Relaxed structures: I41md NbAs(001) on F-43m InP(110)

6 cells of NbAs(001) on 3 of InP(110), with [010] along [1-1-2]; the film is strained by +4.4% and −1.6% in the plane and −1.0% along its normal. The learned potential PET-MAD placed the film on the substrate, for up to three pairs of terminations. DFT then relaxed up to 6 Å on each side of the interface, with the rest of the substrate held and the rest of the film rigid, and the same atoms of each slab alone.

The strained slab of I41md NbAs(001) alone (24 As and 24 Nb atoms), relaxed in r2SCAN+rVV10:
48
Lattice="4.162 5.886 0 -8.3241 5.886 0 0 0 22.4" pbc="T T F"
Nb -0.891 2.412 6.363
Nb -3.666 4.374 6.363
Nb 1.19 5.355 6.362
Nb -6.441 6.336 6.363
Nb -1.585 7.317 6.362
Nb -4.36 9.279 6.362
As 1.536 2.903 6.975
As -1.238 4.865 6.975
As 3.618 5.846 6.975
As -4.013 6.827 6.975
As 0.843 7.808 6.975
As -1.932 9.77 6.975
Nb 0.146 3.88 9.02
Nb -2.629 5.841 9.02
Nb 2.227 6.822 9.02
Nb -5.403 7.803 9.02
Nb -0.548 8.784 9.02
Nb -3.322 10.746 9.02
As 0.493 1.427 9.979
As -2.282 3.389 9.979
As 2.574 4.37 9.979
As -5.056 5.351 9.979
As -0.201 6.332 9.979
As -2.975 8.294 9.979
Nb 1.533 2.899 11.911
Nb -1.241 4.861 11.911
Nb 3.614 5.842 11.911
Nb -4.016 6.823 11.911
Nb 0.84 7.804 11.911
Nb -1.935 9.766 11.911
As -0.894 2.407 12.888
As -3.669 4.369 12.888
As 1.187 5.35 12.888
As -6.444 6.331 12.888
As -1.588 7.312 12.888
As -4.362 9.274 12.888
Nb 0.494 1.425 14.904
Nb -2.281 3.387 14.904
Nb 2.575 4.368 14.904
Nb -5.055 5.349 14.904
Nb -0.2 6.33 14.904
Nb -2.974 8.292 14.904
As 0.145 3.877 15.802
As -2.63 5.839 15.802
As 2.226 6.82 15.802
As -5.404 7.801 15.802
As -0.549 8.782 15.802
As -3.323 10.744 15.802
